Relaxed structures from a DFT study of CO2 adsorbed on Ru(10-15)

They can include metastable forms and reference structures, such as a clean host or a free molecule. Learned potentials proposed many of the starting structures, and made any amorphous part.

A slab (CO2Ru80), relaxed in rev-vdW-DF2 with the first 40 atoms held:
83
Lattice="12.5651 0 0 -1.1695 10.7792 0 0 0 22.5" pbc="T T F"
Ru 6.883 0.747 6
Ru 6.591 3.442 6
Ru 6.299 6.136 6
Ru 6.006 8.831 6
Ru 0.308 0.034 6.134
Ru 0.016 2.728 6.134
Ru -0.276 5.423 6.134
Ru -0.569 8.118 6.134
Ru 4.544 1.856 6.804
Ru 4.252 4.551 6.804
Ru 3.96 7.246 6.804
Ru 3.667 9.941 6.804
Ru 10.535 1.143 6.937
Ru 10.242 3.838 6.937
Ru 9.95 6.533 6.937
Ru 9.657 9.227 6.937
Ru 2.498 0.271 7.607
Ru 2.205 2.966 7.607
Ru 1.913 5.661 7.607
Ru 1.621 8.355 7.607
Ru 8.196 2.252 7.741
Ru 7.903 4.947 7.741
Ru 7.611 7.642 7.741
Ru 7.318 10.337 7.741
Ru 0.159 1.381 8.411
Ru -0.134 4.075 8.411
Ru -0.426 6.77 8.411
Ru -0.718 9.465 8.411
Ru 6.149 0.667 8.544
Ru 5.857 3.362 8.544
Ru 5.564 6.057 8.544
Ru 5.272 8.752 8.544
Ru 10.385 2.49 9.214
Ru 10.092 5.185 9.214
Ru 9.8 7.88 9.214
Ru 9.508 10.574 9.214
Ru 3.81 1.777 9.348
Ru 3.518 4.471 9.348
Ru 3.225 7.166 9.348
Ru 2.933 9.861 9.348
Ru 8.353 0.899 10.024
Ru 8.051 3.601 10.007
Ru 7.761 6.299 10.008
Ru 7.479 8.999 10.019
Ru 1.764 0.19 10.11
Ru 1.472 2.883 10.111
Ru 1.187 5.582 10.112
Ru 0.885 8.28 10.112
Ru 5.991 2.016 10.804
Ru 5.71 4.712 10.794
Ru 5.416 7.399 10.802
Ru 5.121 10.102 10.796
Ru 11.678 3.997 10.937
Ru 11.382 6.688 10.935
Ru 11.975 1.297 10.95
Ru 11.092 9.393 10.952
Ru 3.921 0.428 11.643
Ru 3.635 3.122 11.645
Ru 3.34 5.817 11.638
Ru 3.048 8.509 11.645
Ru 9.642 2.44 11.708
Ru 9.328 5.105 11.739
Ru 9.047 7.788 11.737
Ru 8.726 10.507 11.857
Ru 1.585 1.531 12.328
Ru 1.288 4.221 12.321
Ru 0.994 6.934 12.319
Ru 0.7 9.62 12.334
Ru 7.546 0.813 12.502
Ru 7.245 3.528 12.466
Ru 6.971 6.202 12.472
Ru 6.645 8.865 12.472
Ru 11.918 2.688 13.093
Ru 11.599 5.355 13.084
Ru 11.319 8.016 13.088
Ru 11.041 10.746 13.12
Ru 5.28 1.954 13.237
Ru 5.02 4.633 13.228
Ru 4.721 7.321 13.232
Ru 4.399 10.004 13.233
C 9.712 0.163 13.872
O 8.605 0.565 14.355
O 10.784 0.083 14.595

A slab (CO2Ru80), relaxed in rev-vdW-DF2 with the first 40 atoms held:
83
Lattice="12.5651 0 0 -1.1695 10.7792 0 0 0 22.5" pbc="T T F"
Ru 6.883 0.747 6
Ru 6.591 3.442 6
Ru 6.299 6.136 6
Ru 6.006 8.831 6
Ru 0.308 0.034 6.134
Ru 0.016 2.728 6.134
Ru -0.276 5.423 6.134
Ru -0.569 8.118 6.134
Ru 4.544 1.856 6.804
Ru 4.252 4.551 6.804
Ru 3.96 7.246 6.804
Ru 3.667 9.941 6.804
Ru 10.535 1.143 6.937
Ru 10.242 3.838 6.937
Ru 9.95 6.533 6.937
Ru 9.657 9.227 6.937
Ru 2.498 0.271 7.607
Ru 2.205 2.966 7.607
Ru 1.913 5.661 7.607
Ru 1.621 8.355 7.607
Ru 8.196 2.252 7.741
Ru 7.903 4.947 7.741
Ru 7.611 7.642 7.741
Ru 7.318 10.337 7.741
Ru 0.159 1.381 8.411
Ru -0.134 4.075 8.411
Ru -0.426 6.77 8.411
Ru -0.718 9.465 8.411
Ru 6.149 0.667 8.544
Ru 5.857 3.362 8.544
Ru 5.564 6.057 8.544
Ru 5.272 8.752 8.544
Ru 10.385 2.49 9.214
Ru 10.092 5.185 9.214
Ru 9.8 7.88 9.214
Ru 9.508 10.574 9.214
Ru 3.81 1.777 9.348
Ru 3.518 4.471 9.348
Ru 3.225 7.166 9.348
Ru 2.933 9.861 9.348
Ru 8.362 0.898 10.017
Ru 8.055 3.596 10.009
Ru 7.758 6.29 10.009
Ru 7.466 8.998 10.012
Ru 1.768 0.197 10.107
Ru 1.474 2.884 10.113
Ru 1.184 5.583 10.116
Ru 0.888 8.272 10.106
Ru 6.002 2.02 10.796
Ru 5.71 4.706 10.799
Ru 5.408 7.399 10.8
Ru 5.117 10.101 10.797
Ru 11.975 1.294 10.95
Ru 11.675 3.992 10.936
Ru 11.097 9.379 10.943
Ru 11.387 6.699 10.95
Ru 3.642 3.128 11.631
Ru 3.347 5.813 11.643
Ru 3.041 8.503 11.64
Ru 3.923 0.424 11.651
Ru 9.627 2.41 11.748
Ru 9.331 5.099 11.733
Ru 9.058 7.772 11.703
Ru 8.756 10.47 11.86
Ru 1.59 1.54 12.327
Ru 1.278 4.226 12.322
Ru 0.982 6.929 12.33
Ru 0.728 9.621 12.304
Ru 7.522 0.847 12.47
Ru 7.264 3.514 12.475
Ru 6.949 6.184 12.467
Ru 6.645 8.9 12.494
Ru 11.903 2.671 13.084
Ru 11.6 5.339 13.083
Ru 11.328 8.064 13.129
Ru 11.085 10.751 13.113
Ru 5.306 1.938 13.226
Ru 5.022 4.632 13.231
Ru 4.695 7.31 13.235
Ru 4.4 10.034 13.231
C 8.831 9.487 13.694
O 7.779 9.1 14.295
O 10.008 9.376 14.329

A slab (CO2Ru80), relaxed in rev-vdW-DF2 with the first 40 atoms held:
83
Lattice="12.5651 0 0 -1.1695 10.7792 0 0 0 22.5" pbc="T T F"
Ru 6.883 0.747 6
Ru 6.591 3.442 6
Ru 6.299 6.136 6
Ru 6.006 8.831 6
Ru 0.308 0.034 6.134
Ru 0.016 2.728 6.134
Ru -0.276 5.423 6.134
Ru -0.569 8.118 6.134
Ru 4.544 1.856 6.804
Ru 4.252 4.551 6.804
Ru 3.96 7.246 6.804
Ru 3.667 9.941 6.804
Ru 10.535 1.143 6.937
Ru 10.242 3.838 6.937
Ru 9.95 6.533 6.937
Ru 9.657 9.227 6.937
Ru 2.498 0.271 7.607
Ru 2.205 2.966 7.607
Ru 1.913 5.661 7.607
Ru 1.621 8.355 7.607
Ru 8.196 2.252 7.741
Ru 7.903 4.947 7.741
Ru 7.611 7.642 7.741
Ru 7.318 10.337 7.741
Ru 0.159 1.381 8.411
Ru -0.134 4.075 8.411
Ru -0.426 6.77 8.411
Ru -0.718 9.465 8.411
Ru 6.149 0.667 8.544
Ru 5.857 3.362 8.544
Ru 5.564 6.057 8.544
Ru 5.272 8.752 8.544
Ru 10.385 2.49 9.214
Ru 10.092 5.185 9.214
Ru 9.8 7.88 9.214
Ru 9.508 10.574 9.214
Ru 3.81 1.777 9.348
Ru 3.518 4.471 9.348
Ru 3.225 7.166 9.348
Ru 2.933 9.861 9.348
Ru 8.342 0.91 10.009
Ru 8.054 3.606 10.01
Ru 7.775 6.306 10.017
Ru 7.468 8.982 10.012
Ru 1.766 0.195 10.106
Ru 1.476 2.882 10.116
Ru 1.182 5.582 10.112
Ru 0.89 8.27 10.108
Ru 6.006 2.021 10.794
Ru 5.707 4.704 10.801
Ru 5.414 7.403 10.796
Ru 5.11 10.103 10.802
Ru 11.975 1.289 10.95
Ru 11.674 3.994 10.937
Ru 11.097 9.388 10.943
Ru 11.388 6.694 10.95
Ru 3.922 0.426 11.65
Ru 3.637 3.13 11.634
Ru 3.349 5.81 11.642
Ru 3.043 8.511 11.639
Ru 9.623 2.409 11.734
Ru 9.335 5.101 11.748
Ru 8.761 10.52 11.703
Ru 9.043 7.819 11.862
Ru 1.57 1.523 12.329
Ru 1.279 4.23 12.322
Ru 1.004 6.916 12.328
Ru 0.729 9.623 12.304
Ru 7.526 0.843 12.467
Ru 7.265 3.518 12.475
Ru 6.945 6.179 12.472
Ru 6.644 8.905 12.494
Ru 11.894 2.662 13.083
Ru 11.611 5.332 13.084
Ru 11.379 8.046 13.114
Ru 11.041 10.722 13.129
Ru 5.308 1.942 13.225
Ru 5.019 4.633 13.233
Ru 4.694 7.314 13.229
Ru 4.399 10.038 13.237
C 8.906 8.804 13.692
O 7.796 8.959 14.291
O 10.033 9.165 14.328

A slab (CO2Ru80), relaxed in rev-vdW-DF2 with the first 40 atoms held:
83
Lattice="12.5651 0 0 -1.1695 10.7792 0 0 0 22.5" pbc="T T F"
Ru 6.883 0.747 6
Ru 6.591 3.442 6
Ru 6.299 6.136 6
Ru 6.006 8.831 6
Ru 0.308 0.034 6.134
Ru 0.016 2.728 6.134
Ru -0.276 5.423 6.134
Ru -0.569 8.118 6.134
Ru 4.544 1.856 6.804
Ru 4.252 4.551 6.804
Ru 3.96 7.246 6.804
Ru 3.667 9.941 6.804
Ru 10.535 1.143 6.937
Ru 10.242 3.838 6.937
Ru 9.95 6.533 6.937
Ru 9.657 9.227 6.937
Ru 2.498 0.271 7.607
Ru 2.205 2.966 7.607
Ru 1.913 5.661 7.607
Ru 1.621 8.355 7.607
Ru 8.196 2.252 7.741
Ru 7.903 4.947 7.741
Ru 7.611 7.642 7.741
Ru 7.318 10.337 7.741
Ru 0.159 1.381 8.411
Ru -0.134 4.075 8.411
Ru -0.426 6.77 8.411
Ru -0.718 9.465 8.411
Ru 6.149 0.667 8.544
Ru 5.857 3.362 8.544
Ru 5.564 6.057 8.544
Ru 5.272 8.752 8.544
Ru 10.385 2.49 9.214
Ru 10.092 5.185 9.214
Ru 9.8 7.88 9.214
Ru 9.508 10.574 9.214
Ru 3.81 1.777 9.348
Ru 3.518 4.471 9.348
Ru 3.225 7.166 9.348
Ru 2.933 9.861 9.348
Ru 8.343 0.905 10.014
Ru 8.049 3.6 10.017
Ru 7.761 6.298 10.011
Ru 7.472 8.991 10.008
Ru 1.765 0.19 10.11
Ru 1.475 2.888 10.114
Ru 1.183 5.583 10.113
Ru 0.891 8.277 10.113
Ru 6.001 2.022 10.803
Ru 5.716 4.715 10.784
Ru 5.418 7.404 10.787
Ru 5.122 10.104 10.79
Ru 11.971 1.298 10.935
Ru 11.674 3.994 10.935
Ru 11.385 6.69 10.935
Ru 11.091 9.384 10.935
Ru 3.922 0.431 11.634
Ru 3.646 3.119 11.631
Ru 3.344 5.812 11.643
Ru 9.62 2.412 11.745
Ru 9.33 5.103 11.743
Ru 9.044 7.797 11.743
Ru 3.047 8.508 11.656
Ru 8.75 10.495 11.744
Ru 1.585 1.536 12.318
Ru 1.282 4.228 12.322
Ru 0.992 6.924 12.324
Ru 0.701 9.617 12.323
Ru 7.554 0.814 12.473
Ru 7.277 3.521 12.465
Ru 6.96 6.21 12.468
Ru 6.671 8.909 12.464
Ru 11.886 2.652 13.079
Ru 11.594 5.35 13.079
Ru 11.299 8.043 13.079
Ru 11.01 10.74 13.078
Ru 4.74 7.342 13.217
Ru 4.44 10.006 13.219
Ru 5.322 1.888 13.312
Ru 4.965 4.697 13.266
C 5.155 3.077 14.993
O 5.095 4.271 15.369
O 5.157 1.96 15.544
